Relaxed structures: NiAuTe4

In NiAuTe4, a fraction x of the Au atoms was replaced by Cu. Every composition used one cell of 12 atoms with 2 of these sites, and the atoms and the lattice relaxed.

NiAuTe4 (P2/m), relaxed in r2SCAN (VASP):
{"group": "P2/m", "cell": {"a": 5.344, "b": 3.999, "c": 7.375, "beta": 90.04}, "sites": [["Au", "1f", 0, 0.5, 0.5], ["Ni", "1a", 0, 0, 0], ["Te", "2m", 0.2223, 0, 0.3119], ["Te", "2n", 0.2853, 0.5, 0.885]]}

NiAuTe4 (P2/m), relaxed in PBEsol (VASP):
{"group": "P2/m", "cell": {"a": 5.096, "b": 3.981, "c": 7.032, "beta": 90.16}, "sites": [["Au", "1f", 0, 0.5, 0.5], ["Ni", "1a", 0, 0, 0], ["Te", "2m", 0.2639, 0, 0.6911], ["Te", "2n", 0.2718, 0.5, 0.1404]]}

Ni2CuAuTe8 (C2/m), relaxed in PBEsol (VASP):
{"group": "C2/m", "cell": {"a": 10.186, "b": 7.857, "c": 8.567, "beta": 126.28}, "sites": [["Au", "2d", 0, 0.5, 0.5], ["Cu", "2c", 0, 0, 0.5], ["Ni", "4e", 0.25, 0.25, 0], ["Te", "4i", 0.0397, 0, 0.8497], ["Te", "4i", 0.0455, 0.5, 0.8562], ["Te", "8j", 0.2233, 0.2406, 0.6839]]}

NiCuTe4 (P2/m), relaxed in r2SCAN (VASP):
{"group": "P2/m", "cell": {"a": 5.271, "b": 3.912, "c": 6.977, "beta": 90.99}, "sites": [["Cu", "1f", 0, 0.5, 0.5], ["Ni", "1a", 0, 0, 0], ["Te", "2m", 0.2322, 0, 0.3288], ["Te", "2n", 0.2749, 0.5, 0.8672]]}

NiCuTe4 (P2/m), relaxed in PBEsol (VASP):
{"group": "P2/m", "cell": {"a": 5.08, "b": 3.888, "c": 6.773, "beta": 90.12}, "sites": [["Cu", "1f", 0, 0.5, 0.5], ["Ni", "1a", 0, 0, 0], ["Te", "2m", 0.2578, 0, 0.6777], ["Te", "2n", 0.2676, 0.5, 0.1531]]}
